Relaxed structures: amorphous Ge31Si5Se56.3Te7.7

A learned potential made each cell by melting and quenching, and set its density. DFT then relaxed only the atoms.

A cell of the glass (Ge25Se45Si4Te6), relaxed in r2SCAN-D3:
80
Lattice="13.5538 0 0 0 13.5538 0 0 0 13.5538" pbc="T T T"
Ge 9.192 9.679 0.074
Se 6.785 9.606 0.233
Se 5.333 5.728 0.328
Se 2.404 12.147 0.544
Se 9.483 0.388 0.986
Se 11.006 4.143 1.15
Se 1.979 5.683 1.3
Ge 6.065 7.72 1.4
Si 12.175 11.167 1.572
Ge 5.025 1.519 1.919
Se 0.018 9.464 2.041
Se 9.937 10.742 2.047
Se 5.656 12.809 2.181
Ge 6.06 4.954 2.463
Se 6.925 2.77 2.631
Ge 13.442 6.056 2.581
Se 4.165 8.578 2.589
Si 3.36 12.766 2.56
Se 7.734 6.667 2.798
Se 12.879 12.806 2.958
Si 3.012 6.596 3.056
Se 3.03 1.411 3.175
Ge 11.228 3.453 3.432
Se 0.042 3.684 3.831
Se 10.317 1.361 4.057
Ge 0.292 10.869 4.071
Se 4.421 5.158 4.194
Se 2.733 11.371 4.223
Se 1.283 7.197 4.461
Ge 6.116 7.961 4.937
Se 10.052 4.814 4.999
Te 10.85 8.494 5.211
Te 7.312 10.574 5.229
Ge 9.537 2.651 5.898
Ge 0.136 5.241 5.946
Se 10.778 12.017 6.066
Se 7.28 2.503 6.442
Ge 12.514 10.251 6.374
Se 4.095 8.83 6.659
Se 2.263 4.334 6.922
Se 0.655 0.334 6.975
Se 7.468 6.928 6.975
Ge 9.004 9.155 7.058
Ge 5.533 10.747 7.107
Se 4.463 12.889 7.293
Ge 11.859 0.041 7.419
Se 10.923 2.209 7.813
Se 0.846 7.623 8.06
Ge 5.649 7.828 8.27
Ge 2.254 5.826 8.735
Ge 7.659 2.491 8.885
Se 2.22 10.99 9.131
Ge 0.875 12.952 9.148
Si 5.436 0.127 9.214
Se 6.364 9.922 9.178
Se 7.695 13.338 9.283
Se 5.14 2.333 9.354
Se 12.139 12.464 9.521
Se 4.432 6.344 9.667
Se 11.18 8.917 9.7
Ge 13.435 8.272 10.121
Ge 8.093 4.853 10.197
Se 10.56 5.071 10.386
Te 1.111 4.693 10.779
Te 1.584 1.172 10.935
Se 7.712 7.325 10.903
Ge 10.039 7.26 11.038
Se 1.381 9.927 11.025
Se 4.939 12.41 11.167
Se 11.084 1.513 11.541
Te 8.95 11.266 11.521
Ge 7.234 0.013 11.857
Se 0.121 6.746 11.927
Te 7.638 3.336 12.425
Ge 3.32 0.126 12.527
Ge 10.602 13.043 12.65
Se 12.489 11.67 12.935
Se 4.433 2.095 13.229
Se 10.54 7.77 13.35
Ge 9.851 2.466 13.38

A cell of the glass (Ge25Se45Si4Te6), relaxed in r2SCAN-D3:
80
Lattice="13.5538 0 0 0 13.5538 0 0 0 13.5538" pbc="T T T"
Ge 7.699 5.3 0.093
Se 10.045 4.967 0.169
Se 7.268 7.657 0.274
Se 4.068 1.886 0.382
Se 9.411 13.125 0.426
Ge 6.792 1.906 0.471
Se 3.67 6.179 0.506
Se 10.883 9.106 0.839
Ge 1.597 7.34 1
Ge 7.642 11.43 1.037
Ge 5.26 7.529 1.571
Se 11.637 2.174 1.658
Te 13.469 5.416 1.669
Se 6.667 4.041 1.779
Se 4.758 9.862 1.777
Si 10.676 0.232 2.167
Ge 0.167 0.925 2.208
Ge 9.403 7.86 2.248
Ge 4.144 0.672 2.485
Se 12.394 12.26 2.458
Te 6.641 0.105 2.586
Se 2.691 12.48 3.212
Te 1.762 8.48 3.344
Se 8.423 10.126 3.266
Ge 6.151 9.473 3.703
Ge 13.42 6.766 3.837
Se 5.913 7.118 3.834
Se 3.613 2.332 4.096
Se 9.376 4.603 4.054
Se 9.605 0.317 4.228
Se 11.375 7.891 4.469
Se 0.012 1.272 4.831
Ge 2.262 0.565 4.909
Ge 12.27 12.542 5.113
Ge 9.347 2.515 5.17
Se 13.176 4.953 5.378
Se 5.114 10.694 5.42
Ge 10.944 5.764 5.486
Se 0.664 10.966 5.606
Se 7.342 2.043 6.364
Se 8.74 10.212 6.826
Se 11 2.593 6.871
Se 2.948 13.479 7.059
Ge 6.427 10.012 7.27
Si 1.119 12.142 7.446
Se 7.449 3.986 7.65
Se 10.279 6.345 7.675
Ge 2.376 8.67 7.722
Se 12.926 0.004 8.039
Se 6.256 7.777 7.995
Ge 9.79 4.087 8.232
Se 1.292 3.109 8.461
Te 0.551 7.048 8.474
Se 5.723 11.784 8.674
Se 11.64 10.113 9.128
Ge 9.327 10.665 9.08
Ge 4.183 7.761 9.215
Se 1.647 10.921 9.289
Se 9.554 13.017 9.47
Si 11.706 12.337 9.578
Ge 1.799 5.119 9.673
Se 4.135 5.447 9.804
Ge 1.738 1.645 10.273
Se 10.656 3.463 10.335
Se 4.113 1.595 10.366
Se 10.548 7.218 10.826
Ge 6.101 10.761 10.765
Ge 1.197 12.799 10.802
Se 8.182 9.616 10.872
Se 7.418 4.886 11.331
Si 9.714 5.246 11.439
Te 4.309 9.099 11.513
Se 12.558 12.707 11.677
Se 0.987 4.983 11.929
Se 6.371 12.756 12.148
Ge 4.218 0.184 12.236
Te 0.287 2.528 12.216
Se 0.783 8.543 12.741
Se 2.46 12.263 12.734
Ge 12.001 7.287 13.104

A cell of the glass (Ge24Se44Si4Te6), relaxed in r2SCAN-D3:
78
Lattice="13.4443 0 0 0 13.4443 0 0 0 13.4443" pbc="T T T"
Se 2.804 6.257 0.027
Si 2.749 8.593 0.064
Se 4.955 9.322 0.171
Te 0.355 12.726 0.263
Se 7.25 1.559 0.83
Ge 0.159 5.639 0.761
Se 9.556 12.072 0.873
Se 11.214 1.943 0.992
Ge 10.229 9.785 1.072
Se 6.673 5.581 1.208
Ge 11.631 13.034 1.548
Se 4.418 2.592 1.793
Se 8.071 9.063 1.793
Se 1.761 9.404 1.883
Ge 13.248 7.882 2.07
Se 10.392 5.822 2.471
Ge 8.232 6.843 2.536
Si 5.726 4.213 2.789
Se 11.715 9.564 2.87
Ge 8.323 1.473 3.045
Se 0.886 2.764 3.196
Se 5.679 12.298 3.4
Se 2.035 12.509 3.553
Ge 3.166 3.029 3.764
Se 11.536 13.114 3.927
Se 4.079 5.213 4.064
Se 7.296 3.306 4.197
Se 0.196 6.852 4.291
Te 4.098 8.966 4.609
Ge 11.435 6.089 4.658
Se 7.442 6.834 4.771
Te 7.58 11.507 4.846
Ge 3.844 11.594 4.855
Ge 0.153 12.556 4.988
Ge 0.08 2.904 5.406
Se 11.329 3.766 5.384
Ge 6.635 9.073 5.359
Se 3.848 1.547 5.494
Se 0.231 10.424 5.995
Te 10.001 7.434 6.503
Se 0.098 0.839 6.684
Se 1.456 4.361 6.668
Se 4.086 11.794 7.147
Se 10.139 11.654 7.151
Ge 3.255 2.918 7.33
Ge 4.091 9.284 7.51
Se 6.547 8.682 7.644
Se 5.021 4.457 7.65
Ge 12.106 10.561 7.797
Ge 11.193 0.084 8.394
Se 8.438 4.012 8.567
Te 11.77 8.075 8.573
Se 6.094 0.811 8.873
Se 2.439 1.658 9.173
Ge 6.319 3.164 9.166
Te 12.119 3.559 9.163
Se 12.799 12.043 9.494
Se 1.874 5.509 9.751
Ge 9.821 3.198 10.307
Se 5.833 10.761 10.373
Ge 4.396 1.295 10.487
Se 4.92 6.982 10.467
Ge 9.458 9.652 10.838
Se 9.36 0.944 10.998
Ge 0.169 4.471 11.091
Si 2.775 6.923 11.219
Se 5.387 3.289 11.353
Si 5.894 8.791 11.472
Se 1.837 8.994 11.457
Se 7.975 7.967 11.8
Se 12.467 6.202 12.172
Se 3.695 13.296 12.205
Ge 12.755 1.337 12.25
Se 9.294 4.284 12.343
Se 11.225 9.124 12.504
Se 1.17 2.922 12.575
Ge 5.706 11.872 12.617
Ge 9.192 2.048 13.097

A cell of the glass (Ge25Se45Si4Te6), relaxed in r2SCAN-D3:
80
Lattice="13.5538 0 0 0 13.5538 0 0 0 13.5538" pbc="T T T"
Se 4.151 11.574 0.1
Se 5.954 5.421 0.255
Ge 8.073 0.615 0.421
Se 0.108 11.663 0.439
Se 9.018 2.835 0.67
Se 10.277 6.842 0.665
Se 5.733 1.395 0.87
Ge 6.858 3.482 1.259
Ge 12.809 7.879 1.251
Ge 9.222 10.641 1.263
Ge 11.3 4.63 1.489
Se 0.088 1.571 1.578
Se 0.19 5.484 1.61
Se 9.287 13.014 1.99
Ge 3.314 10.712 2.21
Te 2.259 8.26 2.275
Ge 0.228 12.885 2.455
Te 11.168 10.24 3.1
Se 5.483 10.443 3.247
Se 2.409 12.528 3.399
Se 6.355 3.85 3.56
Te 10.399 5.685 3.955
Se 12.031 12.467 4.002
Ge 8.349 4.424 4.709
Ge 5.758 7.813 4.746
Se 0.481 5.849 4.882
Ge 1.713 7.939 4.892
Se 0.301 9.767 5.488
Se 2.814 1.69 5.625
Se 9.208 2.23 5.606
Se 12.732 2.256 5.635
Ge 5.457 11.081 5.559
Se 6.03 13.454 5.698
Se 3.675 7.992 6.183
Se 9.458 12.268 6.238
Se 6.861 9.392 6.339
Te 7.366 5.821 6.686
Se 10.442 8.553 6.679
Se 3.392 11.231 6.71
Ge 3.938 13.53 6.869
Si 10.98 2.859 7.004
Ge 1.037 2.137 7.095
Te 5.25 4.117 7.151
Ge 13.453 5.611 7.171
Si 12.603 9.062 7.272
Ge 8.233 0.427 7.493
Se 11.178 5.027 7.679
Ge 10.011 10.607 7.825
Se 0.489 0.202 8.381
Se 1.343 4.121 8.389
Se 0.243 7.529 8.496
Se 12.208 10.809 8.687
Se 10.447 1.688 8.85
Ge 3.902 5.79 8.891
Se 4.243 0.627 9.157
Se 8.305 10.689 9.449
Se 6.274 6.676 9.985
Ge 2.163 13.427 10.079
Ge 12.549 2.064 10.194
Se 5.113 10.353 10.201
Se 9.968 7.499 10.252
Te 1.412 10.981 10.698
Se 7.276 3.059 10.95
Se 3.588 4.337 10.951
Si 5.656 8.447 11.32
Ge 9.127 9.437 11.37
Ge 5.796 4.75 11.509
Ge 5.795 1.209 11.7
Se 11.658 0.45 11.79
Se 7.83 13.291 11.838
Se 11.874 4.433 11.877
Si 3.537 10.298 11.866
Se 1.955 1.259 11.985
Ge 11.236 6.697 12.049
Se 13.398 7.759 12.241
Se 3.622 8.058 12.354
Ge 0.624 5.281 12.639
Se 10.701 10.488 12.702
Se 7.285 8.83 12.825
Ge 0.037 0.331 13.103

A cell of the glass (Ge24Se44Si4Te6), relaxed in r2SCAN-D3:
78
Lattice="13.4443 0 0 0 13.4443 0 0 0 13.4443" pbc="T T T"
Se 12.679 7.431 0.241
Ge 4.583 13.439 0.259
Ge 0.267 2.334 0.432
Se 11.952 3.898 0.641
Se 1.988 9.607 0.578
Se 8.605 7.78 0.859
Ge 10.707 1.955 1.236
Se 2.188 3.523 1.167
Se 12.579 0.471 1.377
Se 2.628 13.208 1.517
Te 6.734 12.896 1.631
Ge 6.411 7.529 1.799
Te 5.613 10.312 2.155
Se 6.782 4.711 2.531
Ge 7.283 2.145 2.574
Se 11.135 9.876 2.725
Se 10.281 5.852 2.962
Se 9.6 1.802 3.31
Se 0.185 6.998 3.497
Se 3.522 7.485 3.785
Ge 11.405 7.769 3.805
Se 1.347 10.937 3.785
Ge 3.35 13.013 3.894
Ge 8.239 5.576 4.169
Se 1.598 1.267 4.321
Se 7.304 7.774 4.537
Ge 1.563 8.627 4.523
Se 8.249 11.311 4.479
Se 5.969 1.856 4.685
Ge 10.495 10.482 4.925
Ge 5.082 7.656 5.591
Ge 3.092 4.62 5.787
Se 9.289 4.365 5.962
Se 10.713 8.379 5.989
Se 11.829 12.152 5.98
Ge 0.59 11.207 6.05
Se 4.944 9.897 6.449
Se 0.875 5.516 6.482
Ge 7.021 11.005 6.479
Ge 1.393 1.309 6.658
Ge 7.054 1.625 6.715
Se 9.228 0.645 6.798
Se 1.058 8.987 6.812
Se 4.616 6.159 7.24
Se 1.906 12.554 7.475
Te 12.667 2.173 7.686
Se 2.941 2.812 7.81
Te 5.652 13.07 7.796
Si 8.379 4.492 8.065
Se 8.659 10.434 8.057
Se 6.446 3.302 8.287
Ge 0.878 4.155 8.424
Se 8.25 6.715 8.601
Si 8.99 12.666 8.592
Se 9.909 3.243 9.218
Se 10.92 12.733 9.739
Se 7.129 13.172 9.845
Se 11.035 8.612 10.052
Se 1.368 7.644 10.733
Ge 0.795 5.052 10.931
Si 8.471 6.561 10.896
Ge 10.683 10.741 11.046
Se 3.28 4.73 11.083
Ge 9.134 3.755 11.427
Se 7.027 4.868 11.537
Se 1.135 1.762 11.73
Ge 12.821 8.575 11.668
Se 10.421 5.713 11.77
Se 8.521 10.807 12.036
Se 4.425 11.857 11.957
Te 5.201 8.023 12.068
Ge 7.798 8.496 12.218
Se 12.732 10.889 12.235
Se 4.979 2.022 12.528
Si 2.917 3.008 12.489
Te 9.049 1.498 12.7
Ge 1.741 7.2 13.38
Ge 4.205 10.011 13.408

A cell of the glass (Ge25Se45Si4Te6), relaxed in r2SCAN-D3:
80
Lattice="13.5538 0 0 0 13.5538 0 0 0 13.5538" pbc="T T T"
Se 11.145 11.711 0.041
Ge 4.173 1.46 0.126
Se 6.349 2.444 0.061
Se 12.187 8.433 0.416
Se 2.68 3.336 0.475
Se 0.238 0.496 0.657
Se 6.588 9.066 0.901
Si 11.549 0.208 0.969
Se 8.031 12.757 1.192
Se 12.578 4.114 1.52
Ge 0.815 2.535 1.711
Ge 1.46 9.328 1.745
Si 11.769 10.228 1.74
Ge 6.635 0.984 1.931
Se 4.415 0.119 2.081
Se 4.821 6.3 2.576
Se 8.84 5.979 2.754
Ge 5.139 8.754 2.79
Ge 9.572 2.808 2.917
Se 1.127 6.307 2.933
Se 13.525 10.901 2.966
Se 9.918 9.98 3.069
Se 10.966 0.318 3.224
Se 3.378 10.143 3.265
Ge 9.067 12.207 3.284
Se 7.417 2.071 3.835
Se 1.087 2.474 4.075
Ge 6.854 6.386 4.051
Ge 3.005 5.556 4.233
Te 3.543 3.006 4.355
Te 12.739 7.132 4.434
Ge 10.478 5.787 4.578
Se 6.649 8.668 4.634
Se 7.478 12.192 4.969
Te 10.484 3.403 5.415
Se 2.296 12.692 5.419
Se 6.498 4.702 5.635
Se 9.829 7.669 5.985
Se 3.024 6.635 6.292
Se 0.786 9.305 6.605
Ge 5.783 1.664 6.84
Ge 2.992 10.656 6.752
Se 12.132 13.095 6.806
Ge 0.874 13.224 7.171
Ge 4.934 5.535 7.266
Ge 7.937 12.395 7.608
Se 8.05 1.335 7.914
Se 1.401 1.81 8.093
Te 5.214 12.835 8.086
Ge 9.93 6.838 8.197
Se 5.507 7.577 8.326
Se 12.207 6.326 8.626
Se 8.465 5.023 8.72
Si 0.378 9.934 8.679
Te 4.888 3.522 8.829
Se 1.817 11.732 8.922
Se 11.029 2.578 8.988
Ge 11.078 12.528 9.01
Se 11.742 10.085 9.164
Ge 13.162 1.683 9.624
Se 8.965 8.482 9.615
Ge 7.26 6.832 9.701
Ge 6.479 0.79 10.048
Ge 11.673 4.569 10.091
Se 1.122 8.403 10.394
Se 12.86 13.234 10.692
Se 4.742 9.864 11.026
Se 7.572 12.436 11.201
Te 0.283 3.647 11.332
Se 3.827 0.246 11.724
Se 6.652 6.262 11.919
Si 2.652 9.286 11.877
Se 10.397 5.125 12.014
Ge 12.975 10.054 12.144
Ge 5.393 8.135 12.638
Ge 5.622 12.076 12.625
Ge 11.712 3.425 13.017
Se 10.31 1.539 13.106
Se 1.762 10.945 13.106
Se 3.18 7.44 13.15
